Relaxed structures from a DFT study of O2 adsorbed on chlorinated rutile TiO2(110), with 2.6 terminal Cl and 2.6 bridging Cl per nm²

They can include metastable forms and reference structures, such as a clean host or a free molecule. Learned potentials proposed many of the starting structures, and made any amorphous part.

A slab (Cl6H12O77Ti36, net moment 2 μB), relaxed in r2SCAN+rVV10 with the first 54 atoms held:
131
Lattice="10.9719 0 0 3.3121 10.4601 0 0 0 28" pbc="T T F"
H 0.694 0.504 5
H 3.074 2.247 5
H 5.455 3.991 5
H 7.835 5.734 5
H 10.216 7.477 5
H 12.597 9.221 5
H 6.2 1.511 5.433
O 2.484 1.582 5.391
O 4.865 3.325 5.391
H 8.581 3.255 5.433
H 10.962 4.998 5.433
O 7.245 5.068 5.391
H 2.371 6.741 5.433
O 9.626 6.812 5.391
H 4.751 8.485 5.433
O 12.007 8.555 5.391
H 7.132 10.228 5.433
O 3.415 10.299 5.391
O 6.676 0.872 6.001
O 9.057 2.615 6.001
O 11.438 4.358 6.001
O 2.846 6.102 6.001
O 5.227 7.845 6.001
O 7.608 9.588 6.001
Ti 0 0 7.27
Ti 5.486 0 7.27
O 9.032 0.152 7.27
O 4.321 1.591 7.27
Ti 2.381 1.743 7.27
Ti 7.867 1.743 7.27
O 11.413 1.895 7.27
O 6.701 3.335 7.27
Ti 4.761 3.487 7.27
Ti 10.247 3.487 7.27
O 2.821 3.639 7.27
O 9.082 5.078 7.27
Ti 1.656 5.23 7.27
Ti 7.142 5.23 7.27
O 5.202 5.382 7.27
O 11.463 6.821 7.27
Ti 4.037 6.973 7.27
Ti 9.523 6.973 7.27
O 7.583 7.125 7.27
O 2.871 8.565 7.27
Ti 6.417 8.717 7.27
Ti 11.903 8.717 7.27
O 9.963 8.869 7.27
O 5.252 10.308 7.27
O 6.676 0.872 8.538
O 9.057 2.615 8.538
O 11.438 4.358 8.538
O 2.846 6.102 8.538
O 5.227 7.845 8.538
O 7.608 9.588 8.538
O 0.035 0.005 9.271
O 2.413 1.742 9.306
O 4.762 3.456 9.296
O 7.163 5.218 9.278
O 9.542 6.967 9.282
O 11.914 8.706 9.272
Ti 5.909 4.31 10.443
Ti 13.117 9.579 10.361
O 8.629 0.709 10.529
Ti 1.295 0.928 10.507
O 10.999 2.453 10.542
O 7.138 2.752 10.546
O 2.417 4.203 10.546
O 9.503 4.488 10.542
O 4.801 5.947 10.529
Ti 8.357 6.117 10.492
O 11.895 6.247 10.53
O 7.18 7.687 10.533
O 3.298 7.994 10.53
O 9.566 9.437 10.541
Ti 7.609 9.591 10.531
O 5.687 9.732 10.543
Ti 6.698 0.848 10.571
O 4.765 1.009 10.573
Ti 9.071 2.622 10.55
Ti 11.464 4.345 10.596
Ti 2.859 6.096 10.559
Ti 10.665 7.774 10.589
Ti 3.602 2.622 10.731
Ti 5.235 7.833 10.654
O 4.802 3.501 11.835
O 7.167 5.218 11.777
O 9.536 6.96 11.805
O 11.926 8.72 11.79
O 14.276 10.442 11.793
O 2.384 1.722 11.853
O 11.461 4.365 12.504
O 2.854 6.103 12.5
O 5.228 7.845 12.546
O 7.609 9.568 12.508
O 6.714 0.873 12.578
O 9.068 2.587 12.569
Ti 7.165 5.23 13.549
Ti 11.887 8.728 13.574
Ti 3.325 10.449 13.569
Ti 7.887 1.758 13.691
O 11.407 1.86 13.843
O 6.751 3.346 13.842
O 9.084 5.082 13.843
O 5.265 5.399 13.792
Ti 3.936 6.904 13.817
O 7.586 7.087 13.841
Ti 6.477 8.737 13.82
O 9.991 8.86 13.836
O 5.216 10.274 13.835
O 9.044 0.13 13.874
O 4.348 1.603 13.874
O 2.856 3.601 13.867
Ti 10.399 3.58 13.861
O 11.481 6.869 13.887
O 2.852 8.574 13.867
Ti 8.687 10.407 13.882
Ti 2.38 1.729 14.046
Ti 4.786 3.519 14.028
Ti 1.697 5.234 13.964
Ti 9.543 6.965 14.073
O 11.476 4.368 15.035
O 2.881 6.088 15.023
O 7.587 9.566 14.999
Cl 9.094 2.67 15.646
Cl 6.687 0.772 15.656
Cl 5.255 7.804 15.666
Cl 4.911 3.696 16.232
Cl 2.309 1.631 16.252
Cl 9.494 6.982 16.281
O 13.961 10.079 16.284
O 10.5 0.246 17.301

A slab (Cl6H12O77Ti36, net moment 2 μB), relaxed in r2SCAN+rVV10 with the first 54 atoms held:
131
Lattice="10.9719 0 0 3.3121 10.4601 0 0 0 28" pbc="T T F"
H 0.694 0.504 5
H 3.074 2.247 5
H 5.455 3.991 5
H 7.835 5.734 5
H 10.216 7.477 5
H 12.597 9.221 5
H 6.2 1.511 5.433
O 2.484 1.582 5.391
O 4.865 3.325 5.391
H 8.581 3.255 5.433
H 10.962 4.998 5.433
O 7.245 5.068 5.391
H 2.371 6.741 5.433
O 9.626 6.812 5.391
H 4.751 8.485 5.433
O 12.007 8.555 5.391
H 7.132 10.228 5.433
O 3.415 10.299 5.391
O 6.676 0.872 6.001
O 9.057 2.615 6.001
O 11.438 4.358 6.001
O 2.846 6.102 6.001
O 5.227 7.845 6.001
O 7.608 9.588 6.001
Ti 0 0 7.27
Ti 5.486 0 7.27
O 9.032 0.152 7.27
O 4.321 1.591 7.27
Ti 2.381 1.743 7.27
Ti 7.867 1.743 7.27
O 11.413 1.895 7.27
O 6.701 3.335 7.27
Ti 4.761 3.487 7.27
Ti 10.247 3.487 7.27
O 2.821 3.639 7.27
O 9.082 5.078 7.27
Ti 1.656 5.23 7.27
Ti 7.142 5.23 7.27
O 5.202 5.382 7.27
O 11.463 6.821 7.27
Ti 4.037 6.973 7.27
Ti 9.523 6.973 7.27
O 7.583 7.125 7.27
O 2.871 8.565 7.27
Ti 6.417 8.717 7.27
Ti 11.903 8.717 7.27
O 9.963 8.869 7.27
O 5.252 10.308 7.27
O 6.676 0.872 8.538
O 9.057 2.615 8.538
O 11.438 4.358 8.538
O 2.846 6.102 8.538
O 5.227 7.845 8.538
O 7.608 9.588 8.538
O 0.034 0.007 9.262
O 2.417 1.747 9.298
O 4.768 3.463 9.302
O 7.162 5.22 9.289
O 9.534 6.963 9.289
O 11.905 8.701 9.267
Ti 13.111 9.577 10.347
O 8.629 0.71 10.526
Ti 1.297 0.929 10.493
O 10.998 2.453 10.541
O 7.138 2.753 10.545
O 2.417 4.205 10.548
Ti 5.913 4.316 10.462
O 9.502 4.489 10.543
O 4.801 5.949 10.532
Ti 8.347 6.108 10.515
O 11.894 6.249 10.529
O 7.179 7.688 10.539
O 3.298 7.995 10.522
O 9.566 9.438 10.544
Ti 7.607 9.591 10.53
O 5.686 9.732 10.539
Ti 6.695 0.85 10.57
O 4.765 1.011 10.57
Ti 9.068 2.623 10.551
Ti 11.463 4.345 10.593
Ti 2.856 6.1 10.559
Ti 10.657 7.771 10.584
Ti 3.605 2.627 10.726
Ti 5.234 7.832 10.655
O 2.385 1.721 11.838
O 4.802 3.501 11.844
O 7.169 5.215 11.814
O 9.537 6.96 11.816
O 11.934 8.724 11.779
O 14.272 10.435 11.765
O 11.452 4.374 12.499
O 2.86 6.112 12.5
O 5.227 7.836 12.547
O 7.605 9.57 12.504
O 6.714 0.887 12.578
O 9.05 2.604 12.571
Ti 3.324 10.454 13.533
Ti 7.162 5.232 13.607
Ti 11.892 8.736 13.562
Ti 7.883 1.763 13.698
O 11.401 1.865 13.789
O 2.837 3.599 13.844
O 5.258 5.398 13.832
Ti 3.934 6.908 13.828
Ti 6.476 8.739 13.814
O 9.995 8.877 13.8
O 5.212 10.275 13.797
O 9.052 0.136 13.871
O 4.331 1.599 13.866
O 6.742 3.345 13.892
Ti 10.39 3.592 13.857
O 9.088 5.091 13.881
O 11.487 6.875 13.855
O 7.591 7.099 13.856
O 2.853 8.589 13.879
Ti 8.68 10.416 13.877
Ti 2.357 1.726 14.025
Ti 4.763 3.512 14.028
Ti 1.693 5.237 13.956
Ti 9.556 6.99 14.054
O 11.475 4.372 15.03
O 2.871 6.09 15.024
O 7.584 9.571 14.994
Cl 9.158 2.592 15.646
Cl 6.68 0.772 15.655
Cl 5.216 7.869 15.669
O 7.131 5.393 16.144
Cl 2.189 1.571 16.227
Cl 4.74 3.603 16.238
Cl 9.641 7.123 16.265
O 7.57 4.818 17.106

A slab (Cl6H12O77Ti36, net moment 2 μB), relaxed in r2SCAN+rVV10 with the first 54 atoms held:
131
Lattice="10.9719 0 0 3.3121 10.4601 0 0 0 28" pbc="T T F"
H 0.694 0.504 5
H 3.074 2.247 5
H 5.455 3.991 5
H 7.835 5.734 5
H 10.216 7.477 5
H 12.597 9.221 5
H 6.2 1.511 5.433
O 2.484 1.582 5.391
O 4.865 3.325 5.391
H 8.581 3.255 5.433
H 10.962 4.998 5.433
O 7.245 5.068 5.391
H 2.371 6.741 5.433
O 9.626 6.812 5.391
H 4.751 8.485 5.433
O 12.007 8.555 5.391
H 7.132 10.228 5.433
O 3.415 10.299 5.391
O 6.676 0.872 6.001
O 9.057 2.615 6.001
O 11.438 4.358 6.001
O 2.846 6.102 6.001
O 5.227 7.845 6.001
O 7.608 9.588 6.001
Ti 0 0 7.27
Ti 5.486 0 7.27
O 9.032 0.152 7.27
O 4.321 1.591 7.27
Ti 2.381 1.743 7.27
Ti 7.867 1.743 7.27
O 11.413 1.895 7.27
O 6.701 3.335 7.27
Ti 4.761 3.487 7.27
Ti 10.247 3.487 7.27
O 2.821 3.639 7.27
O 9.082 5.078 7.27
Ti 1.656 5.23 7.27
Ti 7.142 5.23 7.27
O 5.202 5.382 7.27
O 11.463 6.821 7.27
Ti 4.037 6.973 7.27
Ti 9.523 6.973 7.27
O 7.583 7.125 7.27
O 2.871 8.565 7.27
Ti 6.417 8.717 7.27
Ti 11.903 8.717 7.27
O 9.963 8.869 7.27
O 5.252 10.308 7.27
O 6.676 0.872 8.538
O 9.057 2.615 8.538
O 11.438 4.358 8.538
O 2.846 6.102 8.538
O 5.227 7.845 8.538
O 7.608 9.588 8.538
O 0.035 0.006 9.262
O 2.417 1.746 9.298
O 4.769 3.462 9.302
O 7.163 5.218 9.289
O 9.536 6.963 9.289
O 11.906 8.7 9.267
Ti 13.113 9.577 10.347
O 8.629 0.71 10.523
Ti 1.299 0.929 10.493
O 10.998 2.453 10.539
O 7.138 2.753 10.549
O 2.418 4.205 10.545
Ti 5.914 4.316 10.46
O 9.502 4.488 10.546
O 4.801 5.948 10.529
Ti 8.348 6.109 10.516
O 11.894 6.249 10.532
O 7.179 7.688 10.536
O 3.299 7.995 10.524
O 9.566 9.438 10.542
Ti 7.61 9.591 10.529
O 5.687 9.732 10.541
Ti 6.698 0.852 10.572
O 4.765 1.01 10.573
Ti 9.071 2.622 10.552
Ti 11.464 4.346 10.594
Ti 2.858 6.1 10.558
Ti 10.658 7.773 10.582
Ti 3.606 2.628 10.727
Ti 5.237 7.832 10.655
O 2.385 1.723 11.839
O 4.8 3.503 11.844
O 7.163 5.223 11.814
O 9.536 6.962 11.815
O 11.934 8.726 11.779
O 14.272 10.437 11.765
O 11.458 4.367 12.499
O 2.866 6.106 12.5
O 5.233 7.829 12.547
O 7.611 9.563 12.504
O 6.718 0.88 12.578
O 9.055 2.596 12.57
Ti 3.328 10.452 13.533
Ti 7.163 5.232 13.607
Ti 11.895 8.735 13.562
Ti 7.886 1.761 13.698
O 11.404 1.86 13.794
O 2.842 3.594 13.848
O 5.262 5.394 13.844
Ti 3.936 6.903 13.826
O 11.493 6.871 13.849
Ti 6.482 8.734 13.815
O 9.998 8.871 13.804
O 5.216 10.272 13.792
O 9.056 0.132 13.875
O 4.335 1.593 13.864
O 6.744 3.34 13.88
Ti 10.393 3.588 13.858
O 9.094 5.087 13.864
O 7.593 7.092 13.873
O 2.856 8.585 13.874
Ti 8.685 10.409 13.877
Ti 2.362 1.721 14.026
Ti 4.77 3.504 14.03
Ti 1.699 5.228 13.956
Ti 9.567 6.979 14.052
O 11.478 4.369 15.03
O 2.874 6.087 15.023
O 7.587 9.568 14.995
Cl 9.152 2.602 15.648
Cl 6.686 0.767 15.655
Cl 5.209 7.878 15.668
Cl 2.194 1.561 16.227
Cl 4.752 3.583 16.24
O 7.314 5.128 16.151
Cl 9.662 7.1 16.263
O 6.942 5.709 17.136

A slab (Cl6H12O77Ti36, net moment 2 μB), relaxed in r2SCAN+rVV10 with the first 54 atoms held:
131
Lattice="10.9719 0 0 3.3121 10.4601 0 0 0 28" pbc="T T F"
H 0.694 0.504 5
H 3.074 2.247 5
H 5.455 3.991 5
H 7.835 5.734 5
H 10.216 7.477 5
H 12.597 9.221 5
H 6.2 1.511 5.433
O 2.484 1.582 5.391
O 4.865 3.325 5.391
H 8.581 3.255 5.433
H 10.962 4.998 5.433
O 7.245 5.068 5.391
H 2.371 6.741 5.433
O 9.626 6.812 5.391
H 4.751 8.485 5.433
O 12.007 8.555 5.391
H 7.132 10.228 5.433
O 3.415 10.299 5.391
O 6.676 0.872 6.001
O 9.057 2.615 6.001
O 11.438 4.358 6.001
O 2.846 6.102 6.001
O 5.227 7.845 6.001
O 7.608 9.588 6.001
Ti 0 0 7.27
Ti 5.486 0 7.27
O 9.032 0.152 7.27
O 4.321 1.591 7.27
Ti 2.381 1.743 7.27
Ti 7.867 1.743 7.27
O 11.413 1.895 7.27
O 6.701 3.335 7.27
Ti 4.761 3.487 7.27
Ti 10.247 3.487 7.27
O 2.821 3.639 7.27
O 9.082 5.078 7.27
Ti 1.656 5.23 7.27
Ti 7.142 5.23 7.27
O 5.202 5.382 7.27
O 11.463 6.821 7.27
Ti 4.037 6.973 7.27
Ti 9.523 6.973 7.27
O 7.583 7.125 7.27
O 2.871 8.565 7.27
Ti 6.417 8.717 7.27
Ti 11.903 8.717 7.27
O 9.963 8.869 7.27
O 5.252 10.308 7.27
O 6.676 0.872 8.538
O 9.057 2.615 8.538
O 11.438 4.358 8.538
O 2.846 6.102 8.538
O 5.227 7.845 8.538
O 7.608 9.588 8.538
O 0.034 0.005 9.267
O 2.415 1.744 9.303
O 4.763 3.457 9.297
O 7.162 5.218 9.279
O 9.542 6.968 9.285
O 11.909 8.703 9.272
Ti 5.909 4.311 10.446
Ti 13.114 9.577 10.353
O 8.629 0.709 10.528
Ti 1.298 0.93 10.498
O 10.999 2.452 10.541
O 7.138 2.751 10.546
O 2.418 4.205 10.548
O 9.502 4.488 10.543
O 4.801 5.948 10.53
Ti 8.357 6.116 10.493
O 11.895 6.248 10.531
O 7.18 7.687 10.535
O 3.298 7.994 10.527
O 9.566 9.437 10.544
Ti 7.609 9.591 10.532
O 5.688 9.733 10.542
Ti 6.698 0.848 10.573
O 4.766 1.009 10.575
Ti 9.07 2.622 10.551
Ti 11.464 4.345 10.596
Ti 2.858 6.098 10.56
Ti 10.663 7.774 10.596
Ti 3.604 2.624 10.735
Ti 5.235 7.833 10.655
O 2.384 1.722 11.848
O 4.803 3.502 11.838
O 7.166 5.218 11.781
O 9.535 6.959 11.809
O 11.929 8.723 11.795
O 14.274 10.437 11.778
O 11.46 4.369 12.501
O 2.854 6.112 12.502
O 5.226 7.843 12.547
O 7.611 9.568 12.509
O 6.719 0.873 12.583
O 9.061 2.587 12.57
Ti 3.327 10.452 13.545
Ti 7.163 5.23 13.553
Ti 11.887 8.732 13.581
Ti 7.887 1.76 13.7
O 11.406 1.861 13.819
O 9.082 5.08 13.848
O 5.264 5.399 13.805
Ti 3.935 6.908 13.828
O 7.585 7.087 13.848
Ti 6.478 8.736 13.819
O 9.993 8.861 13.843
O 5.216 10.274 13.822
O 9.056 0.132 13.891
O 4.342 1.603 13.88
O 6.75 3.347 13.857
O 2.853 3.6 13.867
Ti 10.394 3.581 13.858
O 11.482 6.872 13.889
O 2.855 8.585 13.89
Ti 8.685 10.41 13.887
Ti 2.373 1.728 14.046
Ti 4.781 3.519 14.039
Ti 1.696 5.234 13.96
Ti 9.545 6.965 14.079
O 11.474 4.368 15.028
O 2.878 6.085 15.025
O 7.585 9.566 15.001
Cl 9.119 2.646 15.65
Cl 6.682 0.778 15.659
Cl 5.244 7.825 15.67
Cl 2.245 1.608 16.248
Cl 4.881 3.684 16.243
Cl 9.504 6.971 16.287
O 1.642 4.918 17.747
O 11.619 4.301 18.032

A slab (Cl6H12O77Ti36), relaxed in r2SCAN+rVV10 with the first 54 atoms held:
131
Lattice="10.9719 0 0 3.3121 10.4601 0 0 0 28" pbc="T T F"
H 0.694 0.504 5
H 3.074 2.247 5
H 5.455 3.991 5
H 7.835 5.734 5
H 10.216 7.477 5
H 12.597 9.221 5
H 6.2 1.511 5.433
O 2.484 1.582 5.391
O 4.865 3.325 5.391
H 8.581 3.255 5.433
H 10.962 4.998 5.433
O 7.245 5.068 5.391
H 2.371 6.741 5.433
O 9.626 6.812 5.391
H 4.751 8.485 5.433
O 12.007 8.555 5.391
H 7.132 10.228 5.433
O 3.415 10.299 5.391
O 6.676 0.872 6.001
O 9.057 2.615 6.001
O 11.438 4.358 6.001
O 2.846 6.102 6.001
O 5.227 7.845 6.001
O 7.608 9.588 6.001
Ti 0 0 7.27
Ti 5.486 0 7.27
O 9.032 0.152 7.27
O 4.321 1.591 7.27
Ti 2.381 1.743 7.27
Ti 7.867 1.743 7.27
O 11.413 1.895 7.27
O 6.701 3.335 7.27
Ti 4.761 3.487 7.27
Ti 10.247 3.487 7.27
O 2.821 3.639 7.27
O 9.082 5.078 7.27
Ti 1.656 5.23 7.27
Ti 7.142 5.23 7.27
O 5.202 5.382 7.27
O 11.463 6.821 7.27
Ti 4.037 6.973 7.27
Ti 9.523 6.973 7.27
O 7.583 7.125 7.27
O 2.871 8.565 7.27
Ti 6.417 8.717 7.27
Ti 11.903 8.717 7.27
O 9.963 8.869 7.27
O 5.252 10.308 7.27
O 6.676 0.872 8.538
O 9.057 2.615 8.538
O 11.438 4.358 8.538
O 2.846 6.102 8.538
O 5.227 7.845 8.538
O 7.608 9.588 8.538
O 0.032 0.008 9.268
O 2.414 1.748 9.305
O 4.763 3.455 9.3
O 7.164 5.216 9.282
O 9.543 6.965 9.287
O 11.906 8.704 9.274
Ti 5.905 4.315 10.448
Ti 13.113 9.577 10.353
O 8.629 0.708 10.532
Ti 1.301 0.927 10.499
O 10.999 2.452 10.546
O 2.416 4.201 10.549
O 9.503 4.487 10.549
O 4.799 5.944 10.523
Ti 8.353 6.119 10.495
O 11.892 6.247 10.532
O 7.184 7.687 10.529
O 3.291 7.992 10.516
O 9.569 9.437 10.542
Ti 7.614 9.592 10.536
O 5.691 9.737 10.531
Ti 6.699 0.85 10.575
O 4.768 1.012 10.573
Ti 9.07 2.625 10.552
O 7.138 2.751 10.551
Ti 11.467 4.342 10.597
Ti 2.856 6.1 10.572
Ti 5.233 7.836 10.632
Ti 10.664 7.772 10.595
Ti 3.605 2.623 10.736
O 4.8 3.505 11.845
O 7.165 5.217 11.786
O 9.535 6.962 11.815
O 11.933 8.718 11.8
O 3.304 10.434 11.779
O 2.387 1.719 11.853
O 11.469 4.373 12.511
O 2.853 6.108 12.503
O 5.215 7.851 12.501
O 7.618 9.573 12.502
O 6.712 0.866 12.592
O 9.063 2.586 12.575
Ti 3.33 10.447 13.546
Ti 7.173 5.217 13.558
Ti 11.895 8.728 13.584
Ti 7.89 1.751 13.698
O 11.409 1.861 13.825
O 5.274 5.405 13.828
Ti 3.961 6.907 13.829
O 7.577 7.082 13.849
Ti 6.471 8.715 13.802
O 9.993 8.858 13.847
O 5.21 10.266 13.829
O 9.054 0.13 13.894
O 4.342 1.595 13.89
O 6.748 3.342 13.857
O 2.856 3.598 13.878
Ti 10.406 3.583 13.863
O 9.087 5.081 13.85
O 11.486 6.871 13.904
O 2.862 8.588 13.899
Ti 8.677 10.397 13.899
Ti 2.372 1.722 14.049
Ti 4.783 3.511 14.042
Ti 1.709 5.241 13.974
Ti 9.546 6.969 14.075
O 11.485 4.37 15.038
O 2.909 6.096 15.034
O 7.561 9.536 15.001
O 5.195 7.881 15.135
Cl 6.677 0.764 15.667
Cl 9.114 2.643 15.651
O 5.815 6.996 16.095
Cl 4.89 3.662 16.247
Cl 2.244 1.595 16.254
Cl 9.484 6.982 16.285
Cl 5.886 7.795 17.58

A slab (Cl6H12O77Ti36, net moment 2 μB), relaxed in r2SCAN+rVV10 with the first 54 atoms held:
131
Lattice="10.9719 0 0 3.3121 10.4601 0 0 0 28" pbc="T T F"
H 0.69 0.5 5
H 3.07 2.25 5
H 5.46 3.99 5
H 7.84 5.73 5
H 10.22 7.48 5
H 12.6 9.22 5
H 6.2 1.51 5.43
O 2.48 1.58 5.39
O 4.86 3.32 5.39
H 8.58 3.26 5.43
H 10.96 5 5.43
O 7.24 5.07 5.39
H 2.37 6.74 5.43
O 9.63 6.81 5.39
H 4.75 8.48 5.43
O 12.01 8.56 5.39
H 7.13 10.23 5.43
O 3.42 10.3 5.39
O 6.68 0.87 6
O 9.06 2.62 6
O 11.44 4.36 6
O 2.85 6.1 6
O 5.23 7.84 6
O 7.61 9.59 6
Ti 0 0 7.27
Ti 5.49 0 7.27
O 9.03 0.15 7.27
O 4.32 1.59 7.27
Ti 2.38 1.74 7.27
Ti 7.87 1.74 7.27
O 11.41 1.9 7.27
O 6.7 3.34 7.27
Ti 4.76 3.49 7.27
Ti 10.25 3.49 7.27
O 2.82 3.64 7.27
O 9.08 5.08 7.27
Ti 1.66 5.23 7.27
Ti 7.14 5.23 7.27
O 5.2 5.38 7.27
O 11.46 6.82 7.27
Ti 4.04 6.97 7.27
Ti 9.52 6.97 7.27
O 7.58 7.12 7.27
O 2.87 8.56 7.27
Ti 6.42 8.72 7.27
Ti 11.9 8.72 7.27
O 9.96 8.87 7.27
O 5.25 10.31 7.27
O 6.68 0.87 8.54
O 9.06 2.62 8.54
O 11.44 4.36 8.54
O 2.85 6.1 8.54
O 5.23 7.84 8.54
O 7.61 9.59 8.54
O 0.035 0.007 9.26
O 2.417 1.746 9.298
O 4.769 3.462 9.303
O 7.162 5.219 9.291
O 9.535 6.964 9.289
O 11.906 8.702 9.266
Ti 13.115 9.575 10.347
O 8.631 0.711 10.525
Ti 1.299 0.93 10.495
O 10.999 2.453 10.541
O 7.139 2.753 10.549
O 2.418 4.205 10.548
Ti 5.916 4.314 10.461
O 9.503 4.489 10.547
O 4.802 5.948 10.532
Ti 8.348 6.109 10.517
O 11.896 6.25 10.532
O 7.181 7.688 10.538
O 3.3 7.995 10.524
O 9.567 9.438 10.544
Ti 7.609 9.593 10.532
O 5.687 9.732 10.541
Ti 6.699 0.849 10.576
O 4.767 1.011 10.573
Ti 9.071 2.622 10.55
Ti 11.464 4.347 10.594
Ti 2.86 6.098 10.56
Ti 10.659 7.772 10.583
Ti 3.607 2.627 10.727
Ti 5.238 7.831 10.654
O 2.386 1.721 11.839
O 4.801 3.502 11.845
O 7.165 5.222 11.815
O 9.537 6.962 11.815
O 11.934 8.727 11.778
O 14.273 10.436 11.765
O 11.458 4.369 12.499
O 2.865 6.107 12.501
O 5.234 7.83 12.548
O 7.61 9.566 12.505
O 6.718 0.882 12.579
O 9.055 2.599 12.572
Ti 3.326 10.453 13.533
Ti 7.162 5.234 13.607
Ti 11.895 8.735 13.562
Ti 7.886 1.764 13.7
O 11.404 1.862 13.794
O 2.842 3.595 13.848
O 5.262 5.395 13.843
Ti 3.936 6.905 13.827
O 11.493 6.872 13.849
Ti 6.479 8.737 13.815
O 9.998 8.872 13.803
O 5.216 10.273 13.795
O 9.056 0.134 13.875
O 4.335 1.594 13.865
O 6.744 3.341 13.881
Ti 10.393 3.589 13.858
O 9.095 5.089 13.866
O 7.594 7.094 13.873
O 2.856 8.586 13.874
Ti 8.686 10.41 13.88
Ti 2.361 1.722 14.028
Ti 4.769 3.504 14.029
Ti 1.698 5.231 13.957
Ti 9.565 6.98 14.054
O 11.478 4.37 15.03
O 2.874 6.088 15.024
O 7.587 9.569 14.996
Cl 9.151 2.603 15.648
Cl 6.686 0.767 15.656
Cl 5.21 7.877 15.669
Cl 2.194 1.565 16.229
Cl 4.753 3.585 16.239
O 7.32 5.128 16.159
Cl 9.666 7.107 16.264
O 6.954 5.713 17.144
